Relaxed structures: I4/mmm MoSi2(101) on Pnma IrGe(001)

7 cells of MoSi2(101) on 5 of IrGe(001), with [1-3-1] along [1-10]; the film is strained by +4.2% and +0.2% in the plane and −0.8% along its normal. The learned potential PET-MAD placed the film on the substrate, for up to three pairs of terminations. DFT then relaxed up to 6 Å on each side of the interface, with the rest of the substrate held and the rest of the film rigid, and the same atoms of each slab alone.

The interface (40 Ge, 40 Ir, 28 Mo and 56 Si atoms), relaxed in r2SCAN+rVV10:
164
Lattice="3.5508 5.5598 0 -14.2032 5.5598 0 0 0 36" pbc="T T F"
Ge -2.662 1.665 6.502
Ge 0.889 1.665 6.502
Ge -9.763 7.224 6.502
Ge -6.212 7.224 6.502
Ge -2.661 7.224 6.502
Ir -11.542 5.581 7.208
Ir -7.991 5.581 7.208
Ir -4.441 5.581 7.208
Ir -0.89 5.581 7.208
Ir 2.661 5.581 7.208
Ir -4.438 2.823 7.644
Ir -0.887 2.823 7.644
Ir -11.54 8.383 7.644
Ir -7.989 8.383 7.644
Ir -4.438 8.383 7.644
Ge -9.765 4.479 8.469
Ge -6.214 4.479 8.469
Ge -2.663 4.479 8.469
Ge 0.888 4.479 8.469
Ge -9.765 10.038 8.469
Ge -0.888 1.095 9.442
Ge -11.54 6.654 9.442
Ge -7.99 6.654 9.442
Ge -4.439 6.654 9.442
Ge -0.888 6.654 9.442
Ir -6.216 2.783 10.253
Ir -2.665 2.783 10.253
Ir 0.886 2.783 10.253
Ir -9.766 8.342 10.253
Ir -6.216 8.342 10.253
Ir -13.316 5.566 10.771
Ir -9.765 5.566 10.771
Ir -6.215 5.566 10.771
Ir -2.664 5.566 10.771
Ir 0.887 5.566 10.771
Ge -7.989 3.842 11.603
Ge -4.439 3.842 11.603
Ge -0.888 3.842 11.603
Ge -11.54 9.402 11.603
Ge -7.989 9.402 11.603
Ge -2.663 1.718 12.576
Ge 0.888 1.718 12.576
Ge -9.765 7.277 12.576
Ge -6.214 7.277 12.576
Ge -2.663 7.277 12.576
Ir -4.345 5.582 13.284
Ir -0.877 5.532 13.389
Ir -11.483 5.572 13.366
Ir -8.122 5.584 13.446
Ir 2.61 5.577 13.419
Ir -4.344 2.8 13.915
Ir -11.585 8.38 13.912
Ir -4.523 8.394 13.868
Ir -0.882 2.757 14.025
Ir -7.947 8.33 13.969
Ge -6.192 4.664 14.55
Ge -9.759 10.047 14.65
Ge -2.667 4.451 14.789
Ge -9.819 4.425 14.857
Ge 0.861 4.439 14.853
Ge -4.414 6.616 15.524
Ge -0.902 6.607 15.64
Ge -11.545 6.696 15.625
Ge -7.98 6.612 15.85
Ge -0.841 0.971 15.855
Ir -6.24 2.792 16.005
Ir -9.873 8.288 16.466
Ir -6.086 8.161 16.843
Ir -2.763 5.612 17.004
Ir 0.941 2.644 17.117
Ir -12.97 5.388 17.062
Ir -5.766 5.397 17.127
Ir -3.528 2.929 17.187
Ir -9.958 5.471 17.18
Ir 0.655 5.531 17.195
Ge -1.265 3.601 17.409
Ge -7.825 4.119 17.509
Ge 2.735 4.291 17.92
Ge -8.008 9.117 17.967
Ge -5.811 2.449 18.235
Si -9.975 7.473 18.663
Si -5.143 7.066 18.756
Si -4.205 4.682 18.895
Si -3.625 1.426 19.033
Si -13.489 6.514 19.02
Si 0.286 3.976 19.195
Si -8.796 5.482 19.303
Mo -2.259 3.425 20.011
Mo -6.716 4.336 19.958
Mo -11.304 5.206 19.952
Mo 1.85 5.798 20.044
Mo -7.384 7.476 19.971
Mo -11.937 8.251 20.012
Mo -2.798 6.596 20.074
Si -0.198 2.189 20.947
Si -4.709 2.992 20.944
Si -9.313 3.725 20.88
Si -10.269 10.136 20.888
Si -0.726 5.384 20.956
Si -5.234 6.151 20.989
Si -9.805 7.038 21.042
Si -3.639 8.139 21.848
Si -8.185 8.974 21.821
Si -2.61 1.754 21.902
Si 1.456 4.162 21.921
Si -3.12 4.885 21.929
Si -7.691 5.735 21.913
Si -12.263 6.534 21.906
Mo -0.52 0.512 22.91
Mo -1.037 3.681 22.92
Mo -5.614 4.464 22.907
Mo -10.17 5.264 22.895
Mo -1.553 6.855 22.909
Mo -6.125 7.66 22.879
Mo -10.673 8.464 22.907
Si 1.041 2.433 23.878
Si -3.53 3.217 23.878
Si -8.092 4.013 23.862
Si 0.528 5.61 23.876
Si -4.041 6.416 23.865
Si -8.597 7.212 23.872
Si -9.099 10.373 23.864
Si -1.399 1.989 24.844
Si -5.964 2.784 24.844
Si 2.659 4.372 24.844
Si -1.906 5.166 24.844
Si -6.471 5.96 24.844
Si -11.036 6.755 24.844
Si -6.978 9.137 24.844
Mo -3.887 1.53 25.805
Mo 0.171 3.913 25.805
Mo -4.394 4.707 25.805
Mo -8.96 5.501 25.805
Mo -13.525 6.296 25.805
Mo -4.902 7.884 25.805
Mo -9.467 8.678 25.805
Si -2.323 3.45 26.829
Si -6.889 4.244 26.829
Si -11.454 5.038 26.829
Si 1.735 5.833 26.829
Si -2.831 6.627 26.829
Si -7.396 7.421 26.829
Si -11.961 8.215 26.829
Si -0.183 2.217 27.78
Si -4.749 3.011 27.78
Si -9.314 3.806 27.78
Si -0.691 5.394 27.78
Si -5.256 6.189 27.78
Si -9.821 6.983 27.78
Si -10.329 10.16 27.78
Mo -2.715 1.748 28.685
Mo 1.343 4.131 28.685
Mo -3.222 4.925 28.685
Mo -7.787 5.719 28.685
Mo -12.352 6.513 28.685
Mo -3.729 8.102 28.685
Mo -8.294 8.896 28.685
Si -0.65 0.491 29.515
Si -1.158 3.668 29.515
Si -5.723 4.463 29.515
Si -10.288 5.257 29.515
Si -1.665 6.845 29.515
Si -6.23 7.64 29.515
Si -10.795 8.434 29.515

The strained slab of I4/mmm MoSi2(101) alone (28 Mo and 56 Si atoms), relaxed in r2SCAN+rVV10:
84
Lattice="3.5508 5.5598 0 -14.2032 5.5598 0 0 0 24" pbc="T T F"
Si -3.722 1.624 6.815
Si 0.336 4.007 6.815
Si -4.229 4.801 6.815
Si -8.794 5.595 6.815
Si -13.36 6.39 6.815
Si -4.736 7.978 6.815
Si -9.302 8.772 6.815
Mo -2.197 3.531 7.677
Mo -6.762 4.325 7.677
Mo -11.328 5.12 7.677
Mo 1.861 5.914 7.677
Mo -2.704 6.708 7.677
Mo -7.27 7.502 7.677
Mo -11.835 8.296 7.677
Si -0.159 2.272 8.57
Si -4.724 3.066 8.57
Si -9.289 3.861 8.57
Si -0.666 5.449 8.57
Si -5.231 6.243 8.57
Si -9.796 7.038 8.57
Si -10.304 10.215 8.57
Si -2.591 1.826 9.53
Si 1.467 4.209 9.53
Si -3.098 5.003 9.53
Si -7.663 5.797 9.53
Si -12.229 6.592 9.53
Si -3.605 8.18 9.53
Si -8.17 8.974 9.53
Mo -0.503 0.574 10.553
Mo -1.01 3.751 10.553
Mo -5.575 4.545 10.553
Mo -10.141 5.339 10.553
Mo -1.517 6.928 10.553
Mo -6.083 7.722 10.553
Mo -10.648 8.516 10.553
Si 1.069 2.497 11.508
Si -3.497 3.291 11.508
Si -8.062 4.085 11.508
Si 0.561 5.674 11.508
Si -4.004 6.468 11.508
Si -8.569 7.262 11.508
Si -9.076 10.44 11.508
Si -1.371 2.052 12.482
Si -5.936 2.846 12.482
Si 2.687 4.435 12.482
Si -1.878 5.229 12.482
Si -6.444 6.024 12.482
Si -11.009 6.818 12.482
Si -6.951 9.2 12.482
Mo -3.86 1.593 13.442
Mo 0.198 3.976 13.442
Mo -4.367 4.77 13.442
Mo -8.932 5.564 13.442
Mo -13.497 6.359 13.442
Mo -4.874 7.947 13.442
Mo -9.439 8.741 13.442
Si -2.296 3.513 14.467
Si -6.861 4.307 14.467
Si -11.427 5.101 14.467
Si 1.762 5.896 14.467
Si -2.803 6.69 14.467
Si -7.369 7.484 14.467
Si -11.934 8.278 14.467
Si -0.156 2.28 15.418
Si -4.721 3.075 15.418
Si -9.287 3.869 15.418
Si -0.663 5.457 15.418
Si -5.229 6.252 15.418
Si -9.794 7.046 15.418
Si -10.301 10.223 15.418
Mo -2.687 1.811 16.323
Mo 1.371 4.194 16.323
Mo -3.194 4.988 16.323
Mo -7.76 5.782 16.323
Mo -12.325 6.577 16.323
Mo -3.702 8.165 16.323
Mo -8.267 8.959 16.323
Si -0.623 0.554 17.153
Si -1.13 3.731 17.153
Si -5.696 4.526 17.153
Si -10.261 5.32 17.153
Si -1.637 6.908 17.153
Si -6.203 7.703 17.153
Si -10.768 8.497 17.153
